Relaxed structures: P-6m2 NbN(10-10) on P21/c Ag2SiS3(001)

5 cells of NbN(10-10) on 1 of Ag2SiS3(001), with [1-21-6] along [100]; the film is strained by +2.6% and +0.2% in the plane and −0.7% along its normal. The learned potential PET-MAD placed the film on the substrate, for up to three pairs of terminations. DFT then relaxed up to 6 Å on each side of the interface, with the rest of the substrate held and the rest of the film rigid, and the same atoms of each slab alone.

The strained slab of P-6m2 NbN(10-10) alone (25 N and 25 Nb atoms), relaxed in r2SCAN+rVV10:
50
Lattice="6.5875 0 0 0 6.6115 0 0 0 24" pbc="T T F"
N 2.341 1.319 6.649
N 6.294 2.641 6.649
N 3.659 3.963 6.649
N 1.024 5.286 6.649
N 4.976 6.608 6.649
Nb 0.365 0.658 7.219
Nb 4.317 1.98 7.219
Nb 1.682 3.302 7.219
Nb 5.635 4.625 7.219
Nb 3 5.947 7.219
N 5.636 1.319 8.989
N 3.001 2.641 8.989
N 0.365 3.963 8.989
N 4.318 5.285 8.989
N 1.683 6.608 8.989
Nb 3.659 0.657 9.816
Nb 1.024 1.98 9.816
Nb 4.977 3.302 9.816
Nb 2.342 4.624 9.816
Nb 6.294 5.947 9.816
N 2.342 1.319 11.519
N 6.295 2.641 11.519
N 3.66 3.963 11.519
N 1.025 5.286 11.519
N 4.977 6.608 11.519
Nb 0.364 0.657 12.363
Nb 4.317 1.979 12.363
Nb 1.682 3.301 12.363
Nb 5.634 4.624 12.363
Nb 2.999 5.946 12.363
N 5.632 1.317 14.052
N 2.997 2.639 14.052
N 0.362 3.962 14.052
N 4.315 5.284 14.052
N 1.68 6.606 14.052
Nb 3.657 0.655 14.908
Nb 1.022 1.978 14.908
Nb 4.975 3.3 14.908
Nb 2.34 4.622 14.908
Nb 6.292 5.944 14.908
N 2.34 1.316 16.595
N 6.292 2.638 16.595
N 3.657 3.961 16.595
N 1.022 5.283 16.595
N 4.975 6.605 16.595
Nb 0.363 0.657 17.395
Nb 4.315 1.979 17.395
Nb 1.68 3.302 17.395
Nb 5.633 4.624 17.395
Nb 2.998 5.946 17.395

The interface (16 Ag, 25 N, 25 Nb, 24 S and 8 Si atoms), relaxed in r2SCAN+rVV10:
98
Lattice="6.5875 0 0 0 6.6115 0 0 0 48" pbc="T T F"
Ag 4.303 3.221 6.655
S 6.163 1.689 6.816
S 2.569 4.848 6.79
Ag 0.416 3.919 7.657
S 3.099 1.187 8.447
Si 5.276 1.073 8.614
Si 3.235 5.642 8.609
S 5.388 5.536 8.883
Ag 1.721 2.577 10.031
S 5.896 2.011 10.385
S 2.267 4.996 10.364
Ag 4.195 3.529 11.523
Ag 0.806 0.223 11.554
S 2.739 1.676 12.65
S 5.68 5.317 12.702
Ag 3.27 5.88 13.182
S 6.185 2.176 14.142
Si 1.756 2.28 14.402
Si 6.295 4.332 14.439
S 1.866 4.436 14.698
Ag 4.781 0.731 15.659
S 2.371 1.294 16.139
S 5.312 4.935 16.191
Ag 3.855 3.083 17.318
Ag 0.658 6.388 17.287
S 5.789 1.629 18.414
S 2.142 4.6 18.466
Ag 6.32 4.037 18.946
S 2.647 1.13 19.907
Si 4.806 1.026 20.166
Si 2.757 5.585 20.203
S 4.916 5.482 20.463
Ag 1.243 2.574 21.423
S 5.421 2.011 21.903
S 1.774 4.982 21.955
Ag 0.318 0.223 23.082
Ag 3.708 3.529 23.051
S 2.239 1.688 24.161
S 5.194 5.309 24.204
Ag 2.781 5.885 24.701
S 5.7 2.184 25.683
Si 1.272 2.277 25.937
Si 5.783 4.346 25.972
S 1.368 4.446 26.241
Ag 4.271 0.673 27.071
S 1.939 1.333 27.669
S 4.754 4.931 27.691
Ag 0.274 6.28 28.413
N 3.824 0.365 30.591
N 5.153 2.999 30.606
N 2.512 4.33 30.61
N 6.487 5.673 30.579
N 1.181 1.705 30.658
Nb 4.471 4.988 31.147
Nb 5.795 1.043 31.19
Nb 3.168 2.354 31.165
Nb 0.54 3.659 31.181
Nb 1.86 6.322 31.187
N 0.532 0.366 32.948
N 4.487 1.691 32.941
N 5.805 4.34 32.929
N 3.172 5.66 32.936
N 1.854 3.019 32.95
Nb 2.512 1.033 33.77
Nb 6.463 2.356 33.771
Nb 3.83 3.678 33.763
Nb 1.194 4.999 33.769
Nb 5.145 6.318 33.765
N 3.829 0.371 35.469
N 1.194 1.694 35.469
N 5.147 3.016 35.469
N 2.512 4.338 35.469
N 6.464 5.66 35.469
Nb 5.804 1.032 36.313
Nb 3.169 2.354 36.313
Nb 0.534 3.676 36.313
Nb 4.486 4.998 36.313
Nb 1.851 6.321 36.313
N 0.532 0.37 38.002
N 4.484 1.692 38.002
N 1.849 3.014 38.002
N 5.802 4.337 38.002
N 3.167 5.659 38.002
Nb 2.509 1.03 38.858
Nb 6.462 2.352 38.858
Nb 3.827 3.675 38.858
Nb 1.192 4.997 38.858
Nb 5.144 6.319 38.858
N 3.827 0.369 40.545
N 1.192 1.691 40.545
N 5.144 3.013 40.545
N 2.509 4.336 40.545
N 6.462 5.658 40.545
Nb 5.802 1.032 41.345
Nb 3.167 2.354 41.345
Nb 0.532 3.676 41.345
Nb 4.485 4.999 41.345
Nb 1.85 6.321 41.345
